Relaxed structures from a DFT study of P on O's site in Al2O3 (R-3c)

They can include metastable forms and reference structures, such as a clean host or a free molecule. Learned potentials proposed many of the starting structures, and made any amorphous part.

A periodic cell (Al76O113P, net moment 1 μB), relaxed in DD-r2SCAN (32.2% exact exchange):
190
Lattice="4.7188 10.8976 -4.2966 7.0782 -9.5354 -4.2966 -11.797 -1.3622 -4.2966" pbc="T T T"
O -0.72 -1.461 -11.817
O 1.635 0.114 -11.813
O -0.934 1.378 -11.787
Al -0.003 0.009 -10.978
Al 0.015 -2.713 -10.504
Al -2.357 1.369 -10.483
Al 2.361 1.365 -10.512
O 0.921 -4.082 -9.667
O -1.626 -2.814 -9.668
O 3.089 -2.836 -9.673
O -3.983 -1.252 -9.67
O 5.448 -1.257 -9.674
O 0.728 -1.247 -9.672
O -1.441 0.005 -9.662
O 3.279 -0.004 -9.689
O 5.442 1.246 -9.689
O -3.986 1.251 -9.658
O 0.726 1.256 -9.667
O 3.082 2.837 -9.676
O -3.801 4.09 -9.656
O 0.914 4.09 -9.658
O -1.619 -5.287 -9.637
O -3.8 -4.067 -9.643
O -1.639 2.84 -9.647
O -1.641 5.344 -9.645
Al 2.368 -1.36 -8.852
Al 4.718 2.714 -8.853
Al -4.742 -5.413 -8.793
Al 0.015 -5.441 -8.821
Al -2.352 -1.354 -8.829
Al 7.083 -1.371 -8.834
Al -4.71 2.722 -8.829
Al 0.002 2.727 -8.823
Al -2.361 6.815 -8.824
Al 2.353 -4.084 -8.359
Al -4.701 0.009 -8.355
Al 0.007 0.001 -8.356
Al 4.732 -0.014 -8.378
Al 9.44 0.005 -8.361
Al 2.367 4.092 -8.361
Al -4.721 8.182 -8.353
Al -4.725 -8.146 -8.289
Al -2.359 -4.073 -8.339
Al -2.35 4.089 -8.337
O 4.017 1.458 -7.569
O -0.923 -9.531 -7.537
O -3.083 -8.278 -7.504
O -5.463 -6.689 -7.469
O -0.73 -6.694 -7.524
O -3.275 -5.428 -7.492
O 1.441 -5.448 -7.52
O -5.454 -4.192 -7.506
O -0.72 -4.19 -7.512
O 3.966 -4.179 -7.508
O -3.076 -2.607 -7.511
O 1.63 -2.617 -7.529
O 6.366 -2.618 -7.518
O -5.599 -1.378 -7.531
O -0.91 -1.358 -7.521
O 3.815 -1.381 -7.546
O 8.527 -1.338 -7.517
O -3.076 -0.106 -7.519
O 1.659 -0.12 -7.548
O 6.359 -0.117 -7.525
O -5.436 1.476 -7.523
O -0.719 1.473 -7.521
O 8.713 1.47 -7.513
O -3.263 2.724 -7.508
O 1.45 2.728 -7.534
O 6.174 2.713 -7.53
O -5.41 3.989 -7.519
O -0.714 3.974 -7.501
O 4.013 3.982 -7.545
O 8.69 3.974 -7.493
O -7.782 5.582 -7.517
O -3.073 5.562 -7.509
O 1.642 5.558 -7.517
O -5.622 6.819 -7.514
O -0.911 6.81 -7.512
O -3.083 8.064 -7.528
Al 2.386 1.372 -6.751
Al -7.093 -6.812 -6.659
Al -2.361 -6.801 -6.677
Al 2.338 -6.823 -6.685
Al -4.713 -2.728 -6.676
Al -0.006 -2.722 -6.682
Al 4.729 -2.715 -6.689
Al 9.457 -2.664 -6.679
Al -7.099 1.379 -6.714
Al -2.349 1.363 -6.682
Al 7.089 1.35 -6.685
Al 0.007 5.448 -6.67
Al -4.705 5.458 -6.678
Al 4.726 5.451 -6.697
Al -2.367 9.538 -6.699
Al 2.352 -9.543 -6.216
Al -4.727 -5.45 -6.184
Al -0.005 -5.446 -6.206
Al 4.636 -5.388 -6.193
Al -7.08 -1.365 -6.218
Al -2.366 -1.364 -6.209
Al 2.356 -1.399 -6.245
Al 7.095 -1.365 -6.213
Al -4.72 2.726 -6.206
Al 0.023 2.707 -6.196
Al 4.764 2.72 -6.244
Al -2.347 6.805 -6.203
Al 2.36 6.826 -6.218
Al 7.082 6.802 -6.202
Al -9.487 2.865 -6.125
O 0.928 1.27 -5.451
O 3.147 2.585 -5.478
O 3.066 -8.068 -5.369
O 0.906 -6.816 -5.381
O -1.638 -5.556 -5.371
O 3.043 -5.553 -5.363
O -8.714 -3.977 -5.369
O -4.002 -3.974 -5.362
O 0.716 -3.981 -5.37
O 5.419 -3.963 -5.351
O -6.17 -2.722 -5.372
O -1.453 -2.725 -5.374
O 3.266 -2.731 -5.371
O -8.733 -1.46 -5.391
O -4.003 -1.473 -5.373
O 0.718 -1.491 -5.389
O 5.465 -1.491 -5.38
O 3.17 0.031 -5.442
O -6.372 0.115 -5.387
O -1.651 0.102 -5.375
O -8.544 1.393 -5.381
O -3.813 1.359 -5.371
O 5.665 1.354 -5.39
O -6.357 2.621 -5.372
O -3.991 4.196 -5.364
O 0.76 4.193 -5.359
O 5.466 4.204 -5.392
O -1.433 5.441 -5.358
O 3.312 5.486 -5.401
O 0.733 6.698 -5.372
O 5.456 6.712 -5.365
O 3.081 8.286 -5.368
O 0.905 9.53 -5.376
O 5.517 -6.774 -5.301
O 7.745 -5.518 -5.262
O -1.62 2.604 -5.35
Al 2.509 4.114 -4.614
Al 4.681 -8.188 -4.498
Al -2.361 -4.085 -4.536
Al 2.341 -4.083 -4.524
Al -9.467 0.011 -4.545
Al -4.743 -0.007 -4.543
Al -0.025 -0.026 -4.541
Al 4.814 -0.031 -4.55
Al -2.36 4.086 -4.525
Al 4.718 8.181 -4.529
Al 2.479 1.064 -4.19
Al 2.35 -6.811 -4.057
Al -4.724 -2.726 -4.057
Al -0.004 -2.731 -4.062
Al 4.703 -2.736 -4.055
Al -2.406 1.343 -4.066
Al -7.089 1.368 -4.074
Al 4.774 5.488 -4.06
Al 0.03 5.432 -4.03
O 1.429 -0.133 -3.269
O 4.064 1.202 -3.268
O 3.886 4.146 -3.252
O 1.635 -5.343 -3.222
O -0.914 -4.085 -3.231
O 3.798 -4.092 -3.213
O 1.631 -2.86 -3.219
O -3.088 -2.836 -3.223
O -5.456 -1.257 -3.235
O -0.746 -1.281 -3.223
O 4.001 -1.265 -3.226
O -3.307 -0.015 -3.226
O -5.457 1.248 -3.232
O -0.837 1.174 -3.177
P 1.545 2.676 -3.221
O -3.106 2.833 -3.217
O -0.993 4.119 -3.18
O 1.654 5.435 -3.193
Al -2.376 -1.362 -2.387
Al 2.36 -1.403 -2.376
Al -0.321 2.68 -2.257
Al -0.017 -0.031 -1.906
O 0.911 -1.371 -1.069
O -1.658 -0.116 -1.059
O 0.633 1.44 -0.995

A periodic cell (Al76O113P, charge -1), relaxed in DD-r2SCAN (32.2% exact exchange):
190
Lattice="4.7188 10.8976 -4.2966 7.0782 -9.5354 -4.2966 -11.797 -1.3622 -4.2966" pbc="T T T"
O -0.721 -1.467 -11.798
O 1.642 0.123 -11.801
O -0.915 1.387 -11.779
Al 0 0.009 -10.974
Al 0.004 -2.724 -10.518
Al -2.368 1.357 -10.482
Al 2.355 1.364 -10.503
O -1.635 -5.335 -9.671
O -3.801 -4.084 -9.663
O 0.919 -4.093 -9.684
O -1.635 -2.83 -9.667
O 3.088 -2.84 -9.685
O 0.723 -1.251 -9.676
O 5.431 -1.256 -9.666
O -4.003 -1.248 -9.652
O -1.446 0.003 -9.659
O 3.27 -0.006 -9.675
O -4.004 1.26 -9.65
O 0.723 1.256 -9.668
O 5.407 1.258 -9.659
O -1.643 2.838 -9.661
O 3.076 2.828 -9.665
O -3.807 4.088 -9.668
O 0.907 4.084 -9.673
O -1.637 5.335 -9.668
Al 2.356 -1.373 -8.852
Al -4.709 -5.443 -8.829
Al 0.005 -5.444 -8.846
Al -2.362 -1.358 -8.816
Al 7.052 -1.373 -8.803
Al -4.722 2.73 -8.825
Al -0.001 2.725 -8.832
Al 4.701 2.727 -8.821
Al -2.375 6.802 -8.839
Al -2.35 -4.081 -8.354
Al 2.371 -4.1 -8.375
Al 0.006 0.006 -8.361
Al 4.71 -0.001 -8.356
Al -2.362 4.086 -8.355
Al 2.355 4.083 -8.357
Al -4.721 8.173 -8.353
Al -4.717 -8.167 -8.343
Al -4.715 0.003 -8.342
Al 9.435 0.026 -8.309
O 1.659 -2.632 -7.572
O 1.657 -0.102 -7.555
O -0.916 -9.531 -7.516
O -3.078 -8.274 -7.513
O -5.43 -6.696 -7.511
O -0.731 -6.701 -7.528
O 1.454 -5.464 -7.539
O -3.268 -5.444 -7.521
O -5.433 -4.193 -7.519
O -0.696 -4.209 -7.55
O 4 -4.202 -7.525
O -3.083 -2.611 -7.528
O 6.354 -2.614 -7.515
O -5.624 -1.362 -7.508
O -0.911 -1.357 -7.537
O 3.818 -1.375 -7.531
O 8.498 -1.343 -7.488
O -3.087 -0.11 -7.522
O 6.332 -0.11 -7.5
O -5.439 1.478 -7.515
O -0.718 1.485 -7.536
O 3.993 1.467 -7.52
O 8.689 1.482 -7.466
O -3.276 2.728 -7.52
O 1.447 2.726 -7.526
O 6.156 2.718 -7.51
O 3.991 3.947 -7.514
O -5.444 3.977 -7.528
O -0.727 3.979 -7.523
O 8.702 3.979 -7.505
O 1.612 5.525 -7.518
O -7.799 5.56 -7.509
O -3.092 5.551 -7.527
O -5.633 6.805 -7.517
O -0.945 6.796 -7.523
O -3.09 8.057 -7.52
Al -7.066 -6.819 -6.676
Al -2.364 -6.809 -6.681
Al 2.369 -6.802 -6.689
Al -4.704 -2.721 -6.682
Al 0.024 -2.713 -6.73
Al 4.731 -2.737 -6.683
Al 9.436 -2.712 -6.683
Al -7.069 1.369 -6.681
Al -2.361 1.365 -6.686
Al 2.361 1.361 -6.694
Al 7.064 1.36 -6.662
Al -4.724 5.449 -6.694
Al -0.012 5.449 -6.683
Al 4.719 5.408 -6.672
Al -2.378 9.527 -6.684
Al 2.284 -9.477 -6.198
Al -0.004 -5.475 -6.235
Al 4.736 -5.454 -6.214
Al -4.721 -5.45 -6.21
Al -7.079 -1.361 -6.208
Al -2.326 -1.37 -6.175
Al 2.407 -1.367 -6.246
Al 7.081 -1.356 -6.191
Al -9.427 2.735 -6.209
Al -4.714 2.722 -6.204
Al -0.004 2.734 -6.216
Al 4.718 2.714 -6.203
Al -2.363 6.804 -6.214
Al 2.349 6.792 -6.201
Al 7.086 6.81 -6.216
O -1.44 -2.836 -5.482
O 0.799 -1.5 -5.505
O 0.904 -6.814 -5.367
O -1.643 -5.581 -5.387
O 3.103 -5.575 -5.38
O 7.812 -5.544 -5.37
O -8.708 -3.982 -5.381
O -4.009 -3.985 -5.377
O 0.8 -4.047 -5.417
O 5.458 -3.976 -5.375
O -6.166 -2.728 -5.371
O 3.311 -2.735 -5.391
O -8.693 -1.461 -5.359
O -3.98 -1.477 -5.35
O 5.453 -1.472 -5.363
O -6.352 0.114 -5.368
O 3.112 0.116 -5.4
O -1.633 0.174 -5.447
O -8.52 1.366 -5.371
O -3.814 1.369 -5.365
O 0.942 1.386 -5.404
O 5.634 1.364 -5.362
O -6.357 2.618 -5.378
O -1.635 2.635 -5.384
O 3.092 2.622 -5.366
O -3.993 4.195 -5.377
O 0.721 4.196 -5.366
O 5.44 4.194 -5.369
O -1.454 5.446 -5.373
O 3.271 5.436 -5.363
O 0.701 6.69 -5.355
O 5.428 6.712 -5.39
O 3.055 -8.046 -5.348
O 5.634 -6.786 -5.337
O 2.981 8.233 -5.259
O 0.812 9.567 -5.326
Al 0.09 0 -4.632
Al 4.693 8.198 -4.566
Al 4.695 -8.136 -4.494
Al -2.376 -4.101 -4.541
Al 2.45 -4.114 -4.546
Al -9.425 0 -4.527
Al -4.723 0.01 -4.527
Al 4.723 -0.003 -4.53
Al -2.356 4.077 -4.535
Al 2.357 4.091 -4.529
Al 2.343 -6.821 -4.055
Al 0.119 -2.993 -4.137
Al -4.762 -2.741 -4.066
Al 4.737 -2.717 -4.056
Al -7.09 1.367 -4.063
Al 2.398 1.388 -4.059
Al 0.001 5.453 -4.063
Al 4.714 5.463 -4.056
Al -2.322 1.337 -4.04
O -0.937 -4.233 -3.266
O 1.741 -2.898 -3.261
O 1.645 -5.358 -3.22
O 3.853 -4.113 -3.238
O -3.202 -2.925 -3.179
P -0.789 -1.367 -3.222
O -5.471 -1.253 -3.222
O 4.005 -1.251 -3.223
O -3.381 0.057 -3.186
O 1.551 0.06 -3.244
O -5.487 1.277 -3.208
O 4.029 1.267 -3.228
O -0.718 1.37 -3.201
O -3.075 2.834 -3.224
O 1.655 2.859 -3.221
O -0.909 4.115 -3.215
O 3.814 4.095 -3.218
O 1.639 5.351 -3.222
Al 2.327 -1.344 -2.406
Al 0.015 2.766 -2.383
Al -2.652 -1.392 -2.308
Al -0.042 0.076 -1.812
O 0.967 -1.327 -0.998
O 0.734 1.508 -1.041
O -1.697 -0.059 -0.939

A periodic cell (Al76O113P, charge +1), relaxed in r2SCAN:
190
Lattice="4.7594 10.9914 -4.332 7.1392 -9.6175 -4.332 -11.8986 -1.3739 -4.332" pbc="T T T"
O -0.726 -1.476 -11.917
O 1.638 0.127 -11.926
O -0.933 1.389 -11.889
Al -0.004 0.005 -11.073
Al 0.02 -2.737 -10.588
Al -2.373 1.384 -10.563
Al 2.379 1.374 -10.606
O -4.015 -1.265 -9.751
O 0.737 -1.258 -9.758
O 5.505 -1.283 -9.752
O 3.311 -0.007 -9.78
O 5.49 1.249 -9.777
O 3.103 2.856 -9.755
O -1.646 -5.351 -9.723
O -3.84 -4.097 -9.711
O 0.931 -4.12 -9.747
O 3.121 -2.864 -9.746
O -1.637 -2.843 -9.746
O -1.45 0.004 -9.743
O -4.015 1.26 -9.736
O 0.737 1.266 -9.745
O -1.643 2.871 -9.71
O -3.827 4.131 -9.728
O 0.919 4.123 -9.726
O -1.646 5.392 -9.701
Al -4.789 -5.458 -8.866
Al 0.001 -5.489 -8.901
Al -2.372 -1.369 -8.905
Al 2.39 -1.372 -8.926
Al 7.149 -1.397 -8.901
Al -4.738 2.742 -8.904
Al 0.014 2.742 -8.902
Al 4.76 2.732 -8.94
Al -2.392 6.89 -8.908
Al -2.387 -4.116 -8.403
Al 2.369 -4.126 -8.418
Al -4.744 0.009 -8.425
Al 0.008 -0.01 -8.429
Al 4.781 -0.021 -8.45
Al 9.521 -0.001 -8.427
Al -2.363 4.125 -8.391
Al 2.391 4.116 -8.424
Al -4.766 8.261 -8.422
Al -4.773 -8.205 -8.34
O -0.939 -9.602 -7.615
O -3.115 -8.346 -7.575
O -0.746 -6.759 -7.591
O -3.312 -5.48 -7.55
O 1.446 -5.5 -7.582
O -5.506 -4.226 -7.562
O -0.733 -4.233 -7.574
O 4.001 -4.212 -7.573
O -3.109 -2.632 -7.571
O 1.642 -2.643 -7.59
O 6.415 -2.638 -7.574
O -5.667 -1.375 -7.593
O -0.919 -1.373 -7.584
O 3.847 -1.389 -7.607
O 8.6 -1.361 -7.586
O -3.106 -0.113 -7.582
O 1.677 -0.13 -7.624
O 6.419 -0.123 -7.59
O -5.479 1.492 -7.584
O -0.733 1.483 -7.591
O 4.06 1.466 -7.64
O 8.794 1.478 -7.576
O -3.282 2.748 -7.564
O 1.467 2.749 -7.564
O 6.237 2.731 -7.598
O -5.433 4.029 -7.574
O 4.053 4.012 -7.606
O -7.84 5.633 -7.578
O -3.082 5.614 -7.554
O -5.665 6.881 -7.576
O -0.94 6.917 -7.591
O -3.117 8.139 -7.59
O -5.514 -6.741 -7.522
O -0.681 4.015 -7.502
O 8.767 4.006 -7.544
O 1.637 5.564 -7.531
Al -7.152 1.39 -6.763
Al 2.423 1.357 -6.818
Al 4.782 5.497 -6.764
Al -0.05 5.593 -6.814
Al -2.392 9.627 -6.767
Al -7.158 -6.867 -6.709
Al -2.386 -6.861 -6.735
Al 2.355 -6.885 -6.743
Al -0.008 -2.752 -6.742
Al -4.765 -2.745 -6.744
Al 4.76 -2.735 -6.737
Al 9.548 -2.684 -6.72
Al -2.384 1.362 -6.737
Al 7.16 1.353 -6.744
Al -4.737 5.511 -6.725
Al 2.375 -9.631 -6.267
Al -0.007 -5.497 -6.256
Al -7.154 -1.371 -6.272
Al -2.389 -1.381 -6.263
Al 2.371 -1.412 -6.292
Al 7.151 -1.375 -6.253
Al 0.01 2.648 -6.26
Al 4.838 2.733 -6.316
Al 2.389 6.874 -6.268
Al 7.151 6.87 -6.252
Al -4.769 -5.494 -6.232
Al 4.669 -5.431 -6.232
Al -4.759 2.752 -6.25
Al -9.611 2.874 -6.214
Al -2.381 6.872 -6.244
O 3.182 0.043 -5.482
O 0.928 1.221 -5.538
O -8.667 1.404 -5.499
O 3.216 2.593 -5.526
O 3.364 5.544 -5.454
O 3.092 -8.142 -5.412
O 0.911 -6.879 -5.426
O -1.66 -5.608 -5.407
O 3.066 -5.601 -5.404
O -8.792 -4.004 -5.415
O -4.038 -4.011 -5.396
O 0.717 -4.02 -5.412
O 5.46 -3.992 -5.387
O -1.469 -2.75 -5.419
O 3.291 -2.752 -5.413
O -6.228 -2.737 -5.426
O -8.813 -1.469 -5.436
O -4.043 -1.482 -5.42
O 0.724 -1.514 -5.428
O 5.504 -1.497 -5.421
O -6.442 0.125 -5.435
O -1.671 0.097 -5.42
O -3.848 1.37 -5.414
O 5.719 1.363 -5.436
O -6.421 2.64 -5.417
O -1.628 2.614 -5.386
O -4.018 4.233 -5.404
O 5.522 4.244 -5.44
O -1.381 5.45 -5.41
O 0.745 6.664 -5.414
O 5.513 6.78 -5.409
O 3.106 8.347 -5.415
O 0.912 9.591 -5.426
O 5.554 -6.833 -5.325
O 7.795 -5.576 -5.318
O 0.884 3.853 -4.974
Al -2.38 -4.117 -4.583
Al 2.359 -4.116 -4.564
Al -9.552 0.022 -4.602
Al -4.791 0.001 -4.584
Al -0.032 -0.045 -4.584
Al 4.836 -0.021 -4.593
Al -2.378 4.109 -4.554
Al 2.758 4.122 -4.648
Al 4.759 8.264 -4.57
Al 4.717 -8.266 -4.533
Al 2.473 1.113 -4.222
Al 2.375 -6.87 -4.09
Al -0.005 -2.763 -4.097
Al 4.74 -2.751 -4.082
Al -4.763 -2.722 -4.112
Al -2.43 1.349 -4.09
Al -7.15 1.386 -4.106
Al 4.869 5.575 -4.081
Al 0.029 5.489 -4
P 1.364 2.848 -3.517
O -0.931 -4.131 -3.261
O -5.509 -1.262 -3.27
O -0.749 -1.296 -3.251
O 4.025 -1.262 -3.255
O 1.438 -0.082 -3.281
O -3.338 -0.024 -3.252
O 4.056 1.241 -3.292
O -5.505 1.259 -3.262
O 3.964 4.195 -3.286
O 1.656 -5.385 -3.249
O 3.831 -4.121 -3.232
O -3.124 -2.88 -3.244
O 1.643 -2.876 -3.246
O -0.854 1.182 -3.194
O -3.136 2.854 -3.242
O -1.022 4.163 -3.176
O 1.67 5.503 -3.192
Al -2.397 -1.383 -2.409
Al 2.372 -1.4 -2.402
Al -0.33 2.697 -2.236
Al -0.026 -0.027 -1.929
O 0.915 -1.372 -1.083
O -1.672 -0.122 -1.065
O 0.659 1.49 -1.074

A periodic cell (Al76O113P, net moment 1 μB), relaxed in r2SCAN:
190
Lattice="4.7594 10.9914 -4.332 7.1392 -9.6175 -4.332 -11.8986 -1.3739 -4.332" pbc="T T T"
O -0.726 -1.474 -11.914
O 1.649 0.115 -11.909
O -0.942 1.39 -11.885
Al -0.003 0.009 -11.071
Al 0.015 -2.737 -10.588
Al -2.377 1.381 -10.568
Al 2.381 1.376 -10.596
O 3.115 -2.86 -9.753
O -4.017 -1.263 -9.75
O 0.734 -1.257 -9.752
O 5.495 -1.267 -9.754
O 3.307 -0.004 -9.769
O 5.489 1.257 -9.769
O 3.108 2.861 -9.756
O -1.634 -5.334 -9.716
O -3.833 -4.101 -9.721
O 0.929 -4.117 -9.746
O -1.64 -2.839 -9.747
O -1.453 0.005 -9.742
O -4.02 1.262 -9.738
O 0.732 1.267 -9.747
O -1.653 2.864 -9.727
O -3.834 4.125 -9.735
O 0.922 4.125 -9.738
O -1.655 5.39 -9.725
Al -4.783 -5.458 -8.866
Al 0.014 -5.488 -8.896
Al -2.372 -1.366 -8.904
Al 2.388 -1.372 -8.926
Al 7.144 -1.383 -8.909
Al -4.75 2.746 -8.904
Al 4.758 2.738 -8.929
Al 0.002 2.75 -8.897
Al -2.382 6.874 -8.898
Al -4.764 -8.215 -8.356
Al -2.38 -4.109 -8.405
Al 2.373 -4.119 -8.426
Al -4.741 0.009 -8.422
Al 0.007 0.001 -8.423
Al 4.773 -0.014 -8.445
Al 9.522 0.005 -8.428
Al -2.37 4.125 -8.404
Al 2.388 4.128 -8.427
Al -4.762 8.252 -8.419
O -0.931 -9.613 -7.598
O -3.109 -8.349 -7.566
O -0.736 -6.752 -7.586
O -3.304 -5.474 -7.552
O 1.453 -5.495 -7.581
O -5.501 -4.229 -7.568
O -0.726 -4.226 -7.574
O 4 -4.215 -7.57
O -3.103 -2.63 -7.573
O 1.644 -2.639 -7.591
O 6.42 -2.64 -7.58
O -5.647 -1.389 -7.593
O -0.918 -1.37 -7.583
O 3.847 -1.391 -7.607
O 8.601 -1.349 -7.579
O -3.102 -0.107 -7.581
O 1.673 -0.12 -7.609
O 6.415 -0.118 -7.588
O -5.482 1.488 -7.584
O -0.725 1.486 -7.584
O 4.052 1.47 -7.632
O 8.789 1.483 -7.576
O -3.292 2.748 -7.569
O 6.228 2.737 -7.592
O 1.462 2.752 -7.596
O -5.456 4.023 -7.581
O -0.72 4.008 -7.563
O 4.048 4.016 -7.608
O 8.766 4.009 -7.556
O -7.849 5.63 -7.579
O -3.1 5.61 -7.571
O 1.655 5.606 -7.578
O -5.671 6.877 -7.575
O -0.919 6.87 -7.574
O -3.109 8.133 -7.59
O -5.511 -6.746 -7.53
Al -7.159 1.391 -6.771
Al 2.407 1.385 -6.807
Al 4.766 5.497 -6.754
Al -2.387 9.62 -6.756
Al -7.154 -6.871 -6.716
Al -2.381 -6.859 -6.734
Al 2.358 -6.882 -6.742
Al -4.754 -2.752 -6.733
Al -0.006 -2.746 -6.739
Al 4.77 -2.738 -6.745
Al 9.538 -2.687 -6.736
Al -2.37 1.374 -6.739
Al 7.15 1.362 -6.742
Al -4.745 5.504 -6.735
Al 0.006 5.496 -6.728
Al 2.373 -9.625 -6.265
Al -0.005 -5.493 -6.255
Al -7.142 -1.377 -6.266
Al -2.386 -1.377 -6.259
Al 2.376 -1.41 -6.293
Al 7.156 -1.377 -6.262
Al -4.761 2.75 -6.255
Al 4.806 2.744 -6.294
Al -2.367 6.864 -6.251
Al 2.381 6.884 -6.267
Al 7.142 6.86 -6.251
Al -4.768 -5.497 -6.233
Al 4.677 -5.435 -6.242
Al 0.022 2.73 -6.245
Al -9.572 2.888 -6.174
O 3.194 0.033 -5.483
O 0.934 1.282 -5.495
O 3.175 2.608 -5.526
O 3.093 -8.137 -5.413
O 0.914 -6.875 -5.425
O -1.652 -5.604 -5.415
O 3.071 -5.601 -5.407
O -8.79 -4.012 -5.413
O -4.036 -4.008 -5.406
O 0.722 -4.015 -5.414
O 5.465 -3.997 -5.395
O 3.294 -2.753 -5.414
O -6.223 -2.746 -5.416
O -1.466 -2.749 -5.419
O -8.808 -1.474 -5.434
O -4.037 -1.486 -5.417
O 0.724 -1.504 -5.433
O 5.511 -1.503 -5.425
O -6.426 0.116 -5.431
O -1.666 0.102 -5.42
O -8.616 1.404 -5.425
O -3.846 1.37 -5.415
O 5.714 1.365 -5.434
O -6.412 2.643 -5.416
O -1.635 2.626 -5.394
O -4.026 4.233 -5.408
O 0.766 4.23 -5.403
O 5.514 4.24 -5.438
O -1.446 5.488 -5.403
O 3.34 5.531 -5.446
O 0.739 6.756 -5.416
O 5.503 6.769 -5.409
O 3.107 8.356 -5.412
O 0.914 9.612 -5.421
O 5.568 -6.834 -5.348
O 7.812 -5.564 -5.303
Al 2.531 4.144 -4.653
Al -2.382 -4.12 -4.575
Al 2.361 -4.118 -4.563
Al -9.548 0.011 -4.584
Al -4.783 -0.007 -4.583
Al -0.025 -0.026 -4.58
Al 4.854 -0.03 -4.589
Al -2.381 4.121 -4.565
Al 4.758 8.251 -4.568
Al 4.722 -8.259 -4.538
Al 2.498 1.077 -4.218
Al 2.37 -6.87 -4.089
Al -0.004 -2.755 -4.093
Al 4.743 -2.759 -4.086
Al -4.764 -2.75 -4.089
Al -7.149 1.379 -4.104
Al -2.427 1.355 -4.098
Al 0.031 5.48 -4.062
Al 4.815 5.534 -4.091
O -0.922 -4.121 -3.257
O -5.503 -1.268 -3.262
O 4.035 -1.276 -3.251
O 1.44 -0.134 -3.294
O -3.335 -0.015 -3.253
O 4.1 1.213 -3.293
O -5.503 1.259 -3.259
O 3.922 4.181 -3.28
O 1.649 -5.389 -3.249
O 3.83 -4.128 -3.239
O -3.115 -2.861 -3.249
O 1.645 -2.885 -3.245
O -0.752 -1.292 -3.249
O -0.843 1.183 -3.205
P 1.561 2.703 -3.247
O -3.133 2.857 -3.244
O -1.002 4.155 -3.208
O 1.667 5.483 -3.218
Al -2.397 -1.374 -2.409
Al 2.38 -1.415 -2.398
Al -0.32 2.703 -2.283
Al -0.017 -0.031 -1.919
O 0.919 -1.384 -1.077
O -1.672 -0.118 -1.068
O 0.641 1.451 -1.003
